Relaxed structures from a DFT study of InMe3 adsorbed on bare C54-TiSi2(001)

They can include metastable forms and reference structures, such as a clean host or a free molecule. Learned potentials proposed many of the starting structures, and made any amorphous part.

A slab (3 C, 9 H, 1 In, 64 Si and 32 Ti atoms), relaxed in r2SCAN+rVV10 with the first 48 atoms held:
109
Lattice="12.5473 0 0 -1.763 12.492 0 0 0 27" pbc="T T F"
Si 4.962 0.254 5
Ti 2.242 0.781 5
Si 12.07 1.307 5
Si 9.447 1.816 5
Ti 6.727 2.342 5
Si 4.008 2.869 5
Si 1.384 3.377 5
Ti 11.212 3.904 5
Si 8.493 4.43 5
Si 5.869 4.939 5
Ti 3.15 5.465 5
Si 0.43 5.992 5
Si 10.354 6.5 5
Ti 7.635 7.027 5
Si 4.915 7.553 5
Si 2.292 8.062 5
Ti -0.428 8.588 5
Si 9.4 9.115 5
Si 6.776 9.623 5
Ti 4.057 10.15 5
Si 1.337 10.676 5
Si -1.286 11.184 5
Ti 8.542 11.711 5
Si 5.822 12.238 5
Ti 0 0 7.127
Si 9.828 0.527 7.127
Si 7.204 1.035 7.127
Ti 4.485 1.562 7.127
Si 1.765 2.088 7.127
Si 11.689 2.596 7.127
Ti 8.97 3.123 7.127
Si 6.25 3.65 7.127
Si 3.627 4.158 7.127
Ti 0.907 4.684 7.127
Si 10.735 5.211 7.127
Si 8.112 5.719 7.127
Ti 5.392 6.246 7.127
Si 2.673 6.773 7.127
Si 0.049 7.281 7.127
Ti 9.877 7.808 7.127
Si 7.157 8.334 7.127
Si 4.534 8.842 7.127
Ti 1.815 9.369 7.127
Si -0.905 9.896 7.127
Si 9.019 10.404 7.127
Ti 6.299 10.931 7.127
Si 3.58 11.457 7.127
Si 0.956 11.965 7.127
Si 7.994 2.017 9.232
Ti 2.691 3.121 9.24
Ti -0.873 6.263 9.249
Si 0.912 8.325 9.248
Ti 8.087 9.372 9.24
Si 2.716 10.45 9.241
Ti 4.504 12.474 9.232
Si 3.522 0.58 9.279
Si 0.888 1.091 9.267
Si 5.425 2.534 9.296
Si -0.061 3.688 9.344
Si 9.957 4.226 9.278
Si 4.522 5.164 9.252
Si 1.88 5.674 9.272
Si 8.956 6.808 9.309
Si 6.326 7.268 9.264
Ti 3.617 7.809 9.325
Si 10.824 8.813 9.289
Si 5.36 9.933 9.29
Ti 0.021 10.942 9.316
Si 9.864 11.457 9.265
Si 7.243 11.914 9.273
Ti 10.703 1.597 9.373
Ti 7.231 4.611 9.467
Si 9.519 3.029 11.304
Si 11.275 0.089 11.369
Ti 8.472 0.651 11.363
Si 5.72 1.123 11.43
Si 3.101 1.894 11.444
Ti 4.917 3.851 11.407
Si 2.283 4.348 11.431
Si -0.139 5.191 11.435
Si 6.721 6.204 11.391
Si 4.203 6.313 11.365
Ti 1.596 7.068 11.354
Si 11.371 7.582 11.41
Ti 5.772 8.607 11.385
Si 3.121 9.359 11.36
Si 0.585 9.461 11.374
Ti 10.434 10.15 11.393
Si 4.886 11.234 11.431
Ti 2.136 11.74 11.386
Si -0.494 12.435 11.368
Ti 0.443 2.397 11.46
Ti 9.539 5.659 11.478
Si 8.536 8.225 11.476
Si 7.663 10.561 11.466
Si 7.215 2.929 11.844
In 11.025 3.957 13.292
C 6.577 3.6 13.54
H 5.571 4.085 13.536
H 0.717 2.102 13.636
H 9.178 6.081 13.805
H 7.233 4.369 13.95
C -0.2 2.427 14.165
H 6.493 2.766 14.24
H 11.787 1.532 14.428
C 9.843 5.439 14.41
H 10.527 6.111 14.925
H 0.188 2.895 15.072
H 9.204 4.927 15.13

The free adsorbate (3 C, 9 H and 1 In atoms), relaxed in r2SCAN+rVV10:
13
pbc="F F F"
In 0.013 0.005 -0.005
C -2.031 -0.544 -0.486
H -2.28 -1.532 -0.098
H -2.147 -0.572 -1.572
H -2.74 0.185 -0.094
C 0.535 2.097 0.231
H -0.078 2.73 -0.41
H 1.587 2.274 0.01
H 0.353 2.396 1.266
C 1.507 -1.547 0.249
H 1.341 -2.057 1.2
H 1.422 -2.294 -0.542
H 2.518 -1.141 0.249

A slab (3 C, 9 H, 1 In, 64 Si and 32 Ti atoms), relaxed in rev-vdW-DF2 with the first 48 atoms held:
109
Lattice="12.6175 0 0 -1.7729 12.5619 0 0 0 27.1512" pbc="T T F"
Si 4.99 0.255 5.028
Ti 2.255 0.785 5.028
Si 12.138 1.314 5.028
Si 9.5 1.826 5.028
Ti 6.765 2.355 5.028
Si 4.03 2.885 5.028
Si 1.392 3.396 5.028
Ti 11.275 3.926 5.028
Si 8.541 4.455 5.028
Si 5.902 4.967 5.028
Ti 3.168 5.496 5.028
Si 0.432 6.026 5.028
Si 10.412 6.536 5.028
Ti 7.678 7.066 5.028
Si 4.942 7.595 5.028
Si 2.305 8.107 5.028
Ti -0.43 8.636 5.028
Si 9.453 9.166 5.028
Si 6.814 9.677 5.028
Ti 4.08 10.207 5.028
Si 1.344 10.736 5.028
Si -1.293 11.247 5.028
Ti 8.59 11.777 5.028
Si 5.855 12.306 5.028
Ti 0 0 7.167
Si 9.883 0.53 7.167
Si 7.244 1.041 7.167
Ti 4.51 1.571 7.167
Si 1.775 2.1 7.167
Si 11.755 2.611 7.167
Ti 9.02 3.141 7.167
Si 6.285 3.67 7.167
Si 3.647 4.181 7.167
Ti 0.912 4.71 7.167
Si 10.795 5.24 7.167
Si 8.157 5.751 7.167
Ti 5.422 6.281 7.167
Si 2.688 6.811 7.167
Si 0.049 7.322 7.167
Ti 9.932 7.852 7.167
Si 7.197 8.381 7.167
Si 4.559 8.892 7.167
Ti 1.825 9.421 7.167
Si -0.91 9.951 7.167
Si 9.069 10.462 7.167
Ti 6.334 10.992 7.167
Si 3.6 11.521 7.167
Si 0.961 12.032 7.167
Ti 6.313 -0.001 9.299
Si 3.565 0.559 9.322
Si 8.112 2.077 9.31
Si 5.455 2.557 9.335
Ti 2.724 3.141 9.31
Si 9.942 4.215 9.301
Si 4.519 5.221 9.312
Si 1.841 5.72 9.317
Ti -0.883 6.277 9.3
Si 8.99 6.859 9.34
Si 6.333 7.353 9.312
Si 0.912 8.363 9.315
Si 10.875 8.842 9.341
Ti 8.13 9.42 9.298
Si 5.39 9.996 9.338
Si 2.737 10.487 9.312
Si 9.953 11.485 9.304
Si 7.275 11.984 9.334
Si 0.9 1.101 9.361
Ti 10.804 1.572 9.397
Si -0.02 3.688 9.398
Ti 7.223 4.714 9.392
Ti 3.625 7.856 9.387
Ti 0.023 10.995 9.38
Si 11.313 0.019 11.424
Ti 8.624 0.744 11.426
Si 10.244 3.092 11.416
Ti 5.055 3.896 11.426
Ti 9.407 5.542 11.444
Ti 1.438 7.031 11.438
Ti 5.797 8.675 11.447
Ti 10.46 10.165 11.449
Ti 2.2 11.81 11.445
Si 5.838 1.191 11.531
Si 3.209 1.921 11.496
Si 7.701 3.187 11.465
Si 2.295 4.421 11.467
Si -0.447 5.081 11.538
Si 6.697 6.224 11.455
Si 4.145 6.348 11.465
Si 11.287 7.5 11.508
Si 8.575 8.22 11.526
Si 3.088 9.351 11.453
Si 0.54 9.505 11.454
Si 7.675 10.615 11.527
Si 4.967 11.353 11.519
Si -0.494 12.467 11.47
Ti 0.461 2.425 11.668
H 11.806 2.06 13.336
C 0.097 2.34 13.935
In 2.436 2.979 14.016
H 2.844 0.312 14.518
H -0.242 3.194 14.543
H 0.254 1.467 14.588
H 1.496 5.498 14.574
H 4.372 1.184 14.878
H 3.268 5.493 14.854
C 3.28 1.201 15.001
C 2.335 4.936 15.013
H 3.033 1.194 16.071
H 2.167 4.807 16.091

A slab (3 C, 9 H, 1 In, 64 Si and 32 Ti atoms), relaxed in vdW-DF2 with the first 48 atoms held:
109
Lattice="12.8861 0 0 -1.8106 12.8293 0 0 0 27.729" pbc="T T F"
Si 5.096 0.261 5.135
Ti 2.303 0.802 5.135
Si 12.396 1.342 5.135
Si 9.702 1.865 5.135
Ti 6.909 2.405 5.135
Si 4.116 2.946 5.135
Si 1.421 3.468 5.135
Ti 11.515 4.009 5.135
Si 8.722 4.55 5.135
Si 6.028 5.072 5.135
Ti 3.235 5.613 5.135
Si 0.442 6.154 5.135
Si 10.634 6.676 5.135
Ti 7.841 7.217 5.135
Si 5.048 7.757 5.135
Si 2.354 8.28 5.135
Ti -0.44 8.82 5.135
Si 9.654 9.361 5.135
Si 6.959 9.883 5.135
Ti 4.166 10.424 5.135
Si 1.373 10.964 5.135
Si -1.321 11.486 5.135
Ti 8.773 12.027 5.135
Si 5.979 12.568 5.135
Ti 0 0 7.319
Si 10.093 0.541 7.319
Si 7.399 1.063 7.319
Ti 4.606 1.604 7.319
Si 1.813 2.144 7.319
Si 12.005 2.666 7.319
Ti 9.212 3.207 7.319
Si 6.419 3.749 7.319
Si 3.725 4.27 7.319
Ti 0.931 4.811 7.319
Si 11.025 5.352 7.319
Si 8.331 5.873 7.319
Ti 5.538 6.415 7.319
Si 2.745 6.956 7.319
Si 0.05 7.478 7.319
Ti 10.144 8.019 7.319
Si 7.35 8.559 7.319
Si 4.656 9.081 7.319
Ti 1.864 9.622 7.319
Si -0.929 10.163 7.319
Si 9.262 10.685 7.319
Ti 6.469 11.226 7.319
Si 3.677 11.766 7.319
Si 0.982 12.288 7.319
Si 3.641 0.587 9.461
Ti 11.026 1.602 9.505
Si 8.226 2.22 9.502
Si 5.58 2.595 9.484
Ti 2.771 3.2 9.501
Si 10.167 4.246 9.455
Si 4.608 5.355 9.49
Si 1.851 5.848 9.47
Ti -0.889 6.411 9.524
Si 9.156 7.022 9.527
Si 6.559 7.438 9.504
Ti 3.721 8.009 9.525
Si 11.094 9.061 9.467
Si 5.653 10.128 9.494
Si 2.719 10.714 9.469
Si 10.253 11.761 9.484
Si 7.278 12.335 9.497
Si 0.868 1.107 9.613
Si 0.027 3.714 9.578
Ti 7.362 4.838 9.562
Si 1.01 8.577 9.568
Ti 8.323 9.645 9.623
Ti 0.044 11.212 9.574
Ti 4.62 12.814 9.608
Si 4.1 10.256 11.418
Si 8.803 12.17 11.38
Ti 9.788 5.617 11.537
Ti 8.625 0.912 11.624
Si 3.148 1.691 11.606
Si 10.61 3.092 11.578
Ti 5.181 3.982 11.559
Ti 1.321 7.046 11.618
Si 11.666 8.018 11.608
Ti 6.156 8.787 11.625
Ti 10.719 10.41 11.628
Ti 2.207 12.051 11.612
Si 8.132 3.488 11.713
Si -0.414 4.973 11.667
Si 3.958 6.457 11.659
Si -0.71 12.675 11.704
Si 5.617 1.44 11.795
Si 6.457 6.256 11.778
Si 0.852 9.661 11.777
Ti 0.579 2.506 11.938
Si 9.186 8.116 11.851
Si 2.63 4.186 11.96
Si 8.197 10.114 12.568
Si 4.8 12.302 12.553
H 12.176 1.654 13.562
C -0.011 2.237 14.191
In 2.228 3.364 14.589
H 12.271 3.004 14.683
H 0.318 1.508 14.937
H 3.129 0.762 15.006
H 0.721 5.666 15.002
H 4.497 1.867 15.279
C 3.437 1.701 15.47
H 2.396 5.997 15.523
C 1.577 5.277 15.556
H 3.263 1.653 16.545
H 1.294 5.101 16.594

A slab (3 C, 9 H, 1 In, 64 Si and 32 Ti atoms), relaxed in optB88-vdW with the first 48 atoms held:
109
Lattice="12.6778 0 0 -1.7814 12.6219 0 0 0 27.2808" pbc="T T F"
Si 5.014 0.257 5.052
Ti 2.265 0.789 5.052
Si 12.195 1.321 5.052
Si 9.545 1.835 5.052
Ti 6.797 2.366 5.052
Si 4.05 2.899 5.052
Si 1.398 3.412 5.052
Ti 11.329 3.945 5.052
Si 8.581 4.476 5.052
Si 5.93 4.99 5.052
Ti 3.183 5.522 5.052
Si 0.434 6.054 5.052
Si 10.462 6.568 5.052
Ti 7.714 7.1 5.052
Si 4.966 7.632 5.052
Si 2.316 8.146 5.052
Ti -0.433 8.677 5.052
Si 9.498 9.21 5.052
Si 6.847 9.723 5.052
Ti 4.099 10.256 5.052
Si 1.351 10.787 5.052
Si -1.299 11.3 5.052
Ti 8.631 11.833 5.052
Si 5.883 12.365 5.052
Ti 0 0 7.201
Si 9.93 0.532 7.201
Si 7.279 1.046 7.201
Ti 4.532 1.578 7.201
Si 1.783 2.11 7.201
Si 11.811 2.623 7.201
Ti 9.063 3.156 7.201
Si 6.315 3.688 7.201
Si 3.665 4.201 7.201
Ti 0.916 4.733 7.201
Si 10.847 5.265 7.201
Si 8.196 5.779 7.201
Ti 5.448 6.311 7.201
Si 2.701 6.843 7.201
Si 0.049 7.357 7.201
Ti 9.98 7.889 7.201
Si 7.231 8.421 7.201
Si 4.581 8.934 7.201
Ti 1.834 9.466 7.201
Si -0.914 9.999 7.201
Si 9.113 10.512 7.201
Ti 6.364 11.045 7.201
Si 3.617 11.576 7.201
Si 0.966 12.089 7.201
Ti 6.343 0 9.333
Ti 2.738 3.156 9.347
Si 9.991 4.233 9.341
Ti -0.886 6.306 9.332
Ti 8.169 9.464 9.332
Si 10.008 11.541 9.344
Si 3.577 0.571 9.362
Si 0.899 1.114 9.405
Ti 10.854 1.58 9.447
Si 8.155 2.085 9.352
Si 5.483 2.56 9.372
Si -0.021 3.71 9.445
Ti 7.259 4.738 9.443
Si 4.548 5.246 9.351
Si 1.851 5.741 9.354
Si 9.034 6.898 9.378
Si 6.359 7.392 9.353
Ti 3.643 7.893 9.438
Si 0.921 8.401 9.355
Si 10.928 8.873 9.381
Si 5.415 10.055 9.38
Si 2.747 10.538 9.351
Ti 0.023 11.048 9.434
Si 7.306 12.034 9.376
Ti 8.67 0.74 11.46
Si 10.28 3.12 11.467
Si 7.75 3.178 11.519
Ti 5.109 3.914 11.451
Si 2.313 4.44 11.512
Ti 9.443 5.571 11.474
Si 4.179 6.349 11.518
Si 6.726 6.289 11.51
Ti 1.457 7.057 11.47
Ti 5.816 8.73 11.478
Si 3.101 9.427 11.505
Si 0.561 9.522 11.506
Ti 10.526 10.206 11.477
Ti 2.183 11.87 11.472
Si -0.53 12.553 11.517
Si 9.563 12.604 11.479
Si 5.852 1.169 11.595
Si 3.241 1.964 11.563
Si -0.46 5.13 11.597
Si 11.35 7.514 11.566
Si 8.62 8.275 11.587
Si 7.74 10.619 11.604
Si 4.965 11.45 11.594
Ti 0.472 2.452 11.719
H 11.859 2.068 13.393
C 0.083 2.361 13.986
In 2.444 2.977 14.087
H 2.827 0.305 14.611
H -0.253 3.222 14.579
H 1.515 5.507 14.632
H 0.244 1.502 14.652
H 3.284 5.5 14.899
H 4.348 1.168 14.992
C 3.258 1.192 15.095
C 2.353 4.949 15.068
H 2.193 4.829 16.145
H 2.993 1.194 16.157

The free adsorbate (3 C, 9 H and 1 In atoms), relaxed in optB88-vdW:
13
pbc="F F F"
In -0.009 0.005 -0.003
C -2.129 -0.538 -0.06
H -2.288 -1.421 0.568
H -2.43 -0.792 -1.082
H -2.758 0.275 0.313
C 0.667 1.715 1.183
H 0.008 1.883 2.04
H 0.646 2.613 0.554
H 1.693 1.567 1.534
C 1.453 -1.172 -1.126
H 1.982 -1.838 -0.434
H 0.97 -1.782 -1.895
H 2.194 -0.515 -1.594

A slab (3 C, 9 H, 1 In, 64 Si and 32 Ti atoms), relaxed in rev-vdW-DF2 with the first 48 atoms held:
109
Lattice="12.6175 0 0 -1.7729 12.5619 0 0 0 27.1512" pbc="T T F"
Si 4.99 0.255 5.028
Ti 2.255 0.785 5.028
Si 12.138 1.314 5.028
Si 9.5 1.826 5.028
Ti 6.765 2.355 5.028
Si 4.03 2.885 5.028
Si 1.392 3.396 5.028
Ti 11.275 3.926 5.028
Si 8.541 4.455 5.028
Si 5.902 4.967 5.028
Ti 3.168 5.496 5.028
Si 0.432 6.026 5.028
Si 10.412 6.536 5.028
Ti 7.678 7.066 5.028
Si 4.942 7.595 5.028
Si 2.305 8.107 5.028
Ti -0.43 8.636 5.028
Si 9.453 9.166 5.028
Si 6.814 9.677 5.028
Ti 4.08 10.207 5.028
Si 1.344 10.736 5.028
Si -1.293 11.247 5.028
Ti 8.59 11.777 5.028
Si 5.855 12.306 5.028
Ti 0 0 7.167
Si 9.883 0.53 7.167
Si 7.244 1.041 7.167
Ti 4.51 1.571 7.167
Si 1.775 2.1 7.167
Si 11.755 2.611 7.167
Ti 9.02 3.141 7.167
Si 6.285 3.67 7.167
Si 3.647 4.181 7.167
Ti 0.912 4.71 7.167
Si 10.795 5.24 7.167
Si 8.157 5.751 7.167
Ti 5.422 6.281 7.167
Si 2.688 6.811 7.167
Si 0.049 7.322 7.167
Ti 9.932 7.852 7.167
Si 7.197 8.381 7.167
Si 4.559 8.892 7.167
Ti 1.825 9.421 7.167
Si -0.91 9.951 7.167
Si 9.069 10.462 7.167
Ti 6.334 10.992 7.167
Si 3.6 11.521 7.167
Si 0.961 12.032 7.167
Si 3.594 0.532 9.313
Ti 10.825 1.574 9.322
Si 8.071 2.158 9.322
Si 5.422 2.656 9.309
Si 0.004 3.65 9.322
Si 9.956 4.137 9.316
Ti 7.216 4.716 9.285
Si 4.474 5.286 9.329
Si 1.814 5.781 9.3
Si 9.036 6.78 9.297
Si 6.365 7.276 9.331
Ti 3.629 7.856 9.292
Si 0.878 8.434 9.33
Si 10.839 8.935 9.339
Si 5.436 9.912 9.302
Si 2.771 10.411 9.317
Ti 0.026 10.994 9.331
Si 7.243 12.047 9.304
Ti 6.298 0.01 9.39
Si 0.948 0.986 9.368
Ti -0.885 6.277 9.374
Ti 8.133 9.415 9.373
Si 9.919 11.562 9.431
Ti 2.71 3.121 9.452
Ti 8.355 0.788 11.414
Si 5.676 1.53 11.447
Ti 0.429 2.312 11.431
Ti 4.926 4.018 11.436
Si 2.191 4.686 11.414
Ti 9.532 5.452 11.426
Ti 1.295 7.112 11.441
Si 11.182 7.714 11.442
Si 8.611 7.879 11.421
Ti 5.95 8.583 11.434
Si 7.629 10.926 11.436
Si 5.106 11.025 11.448
Ti 2.487 11.788 11.395
Si 10.19 2.865 11.478
Si 7.615 3.465 11.495
Si -0.357 4.807 11.471
Si 6.807 5.912 11.511
Si 4.056 6.664 11.516
Si 3.194 9.09 11.506
Si 0.624 9.747 11.5
Si 10.94 0.488 11.618
Ti 10.363 10.2 11.578
Si -0.086 12.241 11.56
Si 3.205 1.7 11.73
H 9.987 9.291 13.444
C 2.951 2.267 13.574
In 10.834 12.368 13.581
H 1.934 2.651 13.794
H 3.642 3.084 13.861
C 10.088 10.242 14.025
H 3.143 1.416 14.248
H 9.107 10.41 14.49
H 10.821 9.99 14.807
H 0.169 1.846 15.429
C 0.211 0.755 15.526
H 1.169 0.46 15.972
H 12.003 0.413 16.163

A slab (3 C, 9 H, 1 In, 64 Si and 32 Ti atoms), relaxed in vdW-DF2 with the first 48 atoms held:
109
Lattice="12.8861 0 0 -1.8106 12.8293 0 0 0 27.729" pbc="T T F"
Si 5.096 0.261 5.135
Ti 2.303 0.802 5.135
Si 12.396 1.342 5.135
Si 9.702 1.865 5.135
Ti 6.909 2.405 5.135
Si 4.116 2.946 5.135
Si 1.421 3.468 5.135
Ti 11.515 4.009 5.135
Si 8.722 4.55 5.135
Si 6.028 5.072 5.135
Ti 3.235 5.613 5.135
Si 0.442 6.154 5.135
Si 10.634 6.676 5.135
Ti 7.841 7.217 5.135
Si 5.048 7.757 5.135
Si 2.354 8.28 5.135
Ti -0.44 8.82 5.135
Si 9.654 9.361 5.135
Si 6.959 9.883 5.135
Ti 4.166 10.424 5.135
Si 1.373 10.964 5.135
Si -1.321 11.486 5.135
Ti 8.773 12.027 5.135
Si 5.979 12.568 5.135
Ti 0 0 7.319
Si 10.093 0.541 7.319
Si 7.399 1.063 7.319
Ti 4.606 1.604 7.319
Si 1.813 2.144 7.319
Si 12.005 2.666 7.319
Ti 9.212 3.207 7.319
Si 6.419 3.749 7.319
Si 3.725 4.27 7.319
Ti 0.931 4.811 7.319
Si 11.025 5.352 7.319
Si 8.331 5.873 7.319
Ti 5.538 6.415 7.319
Si 2.745 6.956 7.319
Si 0.05 7.478 7.319
Ti 10.144 8.019 7.319
Si 7.35 8.559 7.319
Si 4.656 9.081 7.319
Ti 1.864 9.622 7.319
Si -0.929 10.163 7.319
Si 9.262 10.685 7.319
Ti 6.469 11.226 7.319
Si 3.677 11.766 7.319
Si 0.982 12.288 7.319
Si 3.646 0.57 9.431
Si 1.791 5.909 9.447
Si 7.257 12.36 9.445
Si 0.895 1.04 9.546
Si 8.209 2.233 9.493
Si 5.561 2.639 9.493
Si -0.033 3.78 9.539
Si 10.232 4.219 9.521
Si 4.706 5.338 9.494
Si 9.305 6.925 9.458
Si 6.332 7.534 9.494
Si 0.881 8.633 9.472
Ti 8.273 9.644 9.513
Si 5.512 10.225 9.526
Si 2.838 10.629 9.476
Ti 0.036 11.24 9.518
Si 10.27 11.711 9.497
Ti 6.399 0.016 9.558
Ti 11.053 1.555 9.609
Ti 7.373 4.853 9.564
Ti -0.863 6.383 9.566
Ti 3.675 7.995 9.619
Si 11.022 9.031 9.56
Ti 2.737 3.185 9.651
Si 8.636 11.767 11.287
Si 3.153 5.449 11.44
Si 7.972 7.562 11.385
Ti 2.347 12.051 11.504
Ti 8.616 0.893 11.617
Ti 0.307 2.307 11.626
Ti 5.226 4.002 11.609
Ti 9.695 5.596 11.617
Ti 1.304 7.323 11.597
Ti 5.768 8.829 11.641
Si 0.518 9.822 11.628
Si 5.548 1.443 11.666
Si 8.025 3.415 11.721
Si 0.521 4.87 11.746
Si 11.304 7.774 11.675
Si 5.476 11.421 11.706
Si -0.206 12.692 11.708
Si 10.514 3.152 11.772
Si 2.993 9.565 11.772
Ti 10.79 10.379 11.773
Si 3.111 1.812 12.093
Si 7.191 5.488 12.507
Si 10.982 1.013 12.602
Si 3.771 7.514 12.637
H 9.688 9.547 13.478
C 3.029 2.292 13.986
In -1.664 12.425 13.951
H 3.719 3.116 14.203
C 10.067 10.333 14.153
H 2.031 2.631 14.285
H 3.309 1.448 14.623
H 9.179 10.746 14.636
H 10.685 9.829 14.898
C 0.56 0.258 16.036
H 0.5 1.343 16.084
H -0.255 12.757 16.326
H 10.886 12.642 16.689

A slab (3 C, 9 H, 1 In, 64 Si and 32 Ti atoms), relaxed in optB88-vdW with the first 48 atoms held:
109
Lattice="12.6778 0 0 -1.7814 12.6219 0 0 0 27.2808" pbc="T T F"
Si 5.014 0.257 5.052
Ti 2.265 0.789 5.052
Si 12.195 1.321 5.052
Si 9.545 1.835 5.052
Ti 6.797 2.366 5.052
Si 4.05 2.899 5.052
Si 1.398 3.412 5.052
Ti 11.329 3.945 5.052
Si 8.581 4.476 5.052
Si 5.93 4.99 5.052
Ti 3.183 5.522 5.052
Si 0.434 6.054 5.052
Si 10.462 6.568 5.052
Ti 7.714 7.1 5.052
Si 4.966 7.632 5.052
Si 2.316 8.146 5.052
Ti -0.433 8.677 5.052
Si 9.498 9.21 5.052
Si 6.847 9.723 5.052
Ti 4.099 10.256 5.052
Si 1.351 10.787 5.052
Si -1.299 11.3 5.052
Ti 8.631 11.833 5.052
Si 5.883 12.365 5.052
Ti 0 0 7.201
Si 9.93 0.532 7.201
Si 7.279 1.046 7.201
Ti 4.532 1.578 7.201
Si 1.783 2.11 7.201
Si 11.811 2.623 7.201
Ti 9.063 3.156 7.201
Si 6.315 3.688 7.201
Si 3.665 4.201 7.201
Ti 0.916 4.733 7.201
Si 10.847 5.265 7.201
Si 8.196 5.779 7.201
Ti 5.448 6.311 7.201
Si 2.701 6.843 7.201
Si 0.049 7.357 7.201
Ti 9.98 7.889 7.201
Si 7.231 8.421 7.201
Si 4.581 8.934 7.201
Ti 1.834 9.466 7.201
Si -0.914 9.999 7.201
Si 9.113 10.512 7.201
Ti 6.364 11.045 7.201
Si 3.617 11.576 7.201
Si 0.966 12.089 7.201
Si 3.615 0.532 9.349
Si 10.011 4.146 9.348
Ti 7.248 4.736 9.323
Si 1.814 5.807 9.339
Si 9.086 6.815 9.331
Ti 3.646 7.898 9.332
Si 2.789 10.457 9.349
Si 7.268 12.108 9.341
Ti 6.327 0.012 9.443
Si 0.96 0.984 9.402
Ti 10.882 1.582 9.372
Si 8.105 2.176 9.355
Si 5.44 2.676 9.351
Si 0.008 3.665 9.363
Si 4.498 5.317 9.367
Ti -0.89 6.307 9.434
Si 6.385 7.306 9.375
Si 0.874 8.488 9.366
Si 10.887 8.984 9.375
Ti 8.171 9.462 9.414
Si 5.466 9.957 9.351
Ti 0.027 11.047 9.369
Ti 2.721 3.131 9.501
Si 9.975 11.612 9.46
Ti 8.379 0.798 11.443
Ti 9.608 5.487 11.444
Ti 2.517 11.845 11.426
Si 5.661 1.567 11.5
Ti 0.434 2.304 11.455
Si 10.231 2.926 11.539
Si 7.678 3.466 11.549
Ti 4.962 4.069 11.467
Si -0.29 4.802 11.527
Si 2.258 4.753 11.468
Ti 1.257 7.146 11.465
Si 11.162 7.779 11.488
Si 8.587 7.871 11.463
Ti 5.948 8.592 11.469
Si 7.715 11.03 11.474
Si 5.184 11.058 11.517
Si 6.935 5.828 11.643
Si 3.966 6.807 11.65
Si 3.169 9.152 11.559
Si 0.632 9.796 11.556
Ti 10.418 10.258 11.604
Si -0.07 12.265 11.628
Si 10.947 0.608 11.752
Si 3.2 1.682 11.821
H 9.969 9.373 13.483
In 10.884 12.423 13.638
C 2.975 2.242 13.669
H 1.973 2.646 13.892
H 3.69 3.035 13.944
C 10.082 10.311 14.072
H 3.15 1.389 14.341
H 9.101 10.504 14.52
H 10.794 10.04 14.863
H 0.23 1.821 15.503
C 0.254 0.733 15.593
H 1.208 0.419 16.024
H 12.11 0.401 16.235

A slab (64 Si and 32 Ti atoms), relaxed in r2SCAN+rVV10 with the first 48 atoms held:
96
Lattice="12.5473 0 0 -1.763 12.492 0 0 0 23" pbc="T T F"
Si 4.962 0.254 5
Ti 2.242 0.781 5
Si 12.07 1.307 5
Si 9.447 1.816 5
Ti 6.727 2.342 5
Si 4.008 2.869 5
Si 1.384 3.377 5
Ti 11.212 3.904 5
Si 8.493 4.43 5
Si 5.869 4.939 5
Ti 3.15 5.465 5
Si 0.43 5.992 5
Si 10.354 6.5 5
Ti 7.635 7.027 5
Si 4.915 7.553 5
Si 2.292 8.062 5
Ti -0.428 8.588 5
Si 9.4 9.115 5
Si 6.776 9.623 5
Ti 4.057 10.15 5
Si 1.337 10.676 5
Si -1.286 11.184 5
Ti 8.542 11.711 5
Si 5.822 12.238 5
Ti 0 0 7.127
Si 9.828 0.527 7.127
Si 7.204 1.035 7.127
Ti 4.485 1.562 7.127
Si 1.765 2.088 7.127
Si 11.689 2.596 7.127
Ti 8.97 3.123 7.127
Si 6.25 3.65 7.127
Si 3.627 4.158 7.127
Ti 0.907 4.684 7.127
Si 10.735 5.211 7.127
Si 8.112 5.719 7.127
Ti 5.392 6.246 7.127
Si 2.673 6.773 7.127
Si 0.049 7.281 7.127
Ti 9.877 7.808 7.127
Si 7.157 8.334 7.127
Si 4.534 8.842 7.127
Ti 1.815 9.369 7.127
Si -0.905 9.896 7.127
Si 9.019 10.404 7.127
Ti 6.299 10.931 7.127
Si 3.58 11.457 7.127
Si 0.956 11.965 7.127
Ti 10.759 1.561 9.247
Ti 7.182 4.684 9.247
Ti 3.604 7.807 9.247
Ti 0.025 10.931 9.247
Ti 6.273 0 9.348
Si 3.579 0.491 9.262
Si 0.945 0.982 9.293
Si 8.026 2.141 9.292
Si 5.393 2.632 9.262
Ti 2.696 3.123 9.348
Si -0.001 3.613 9.262
Si 9.915 4.105 9.291
Si 4.448 5.263 9.293
Si 1.814 5.755 9.261
Ti -0.881 6.246 9.35
Si 8.971 6.737 9.262
Si 6.337 7.228 9.292
Si 0.87 8.387 9.291
Si 10.786 8.878 9.262
Ti 8.088 9.369 9.349
Si 5.393 9.86 9.263
Si 2.76 10.35 9.291
Si 9.839 11.51 9.293
Si 7.205 12.002 9.262
Ti 8.43 0.829 11.392
Si 5.742 1.522 11.394
Si 3.228 1.599 11.393
Ti 0.541 2.294 11.392
Ti 4.852 3.951 11.392
Si 2.167 4.647 11.393
Si -0.347 4.723 11.393
Ti 9.511 5.417 11.391
Ti 1.274 7.075 11.391
Si 8.618 7.845 11.393
Si 11.133 7.769 11.394
Ti 5.933 8.54 11.392
Ti 10.244 10.198 11.392
Si 7.558 10.893 11.392
Si 5.043 10.97 11.394
Ti 2.356 11.662 11.391
Si 11.175 0.382 11.47
Si 10.342 2.744 11.467
Si 7.598 3.504 11.469
Si 6.765 5.862 11.47
Si 4.02 6.629 11.47
Si 3.188 8.987 11.468
Si 0.443 9.748 11.466
Si -0.39 12.11 11.469
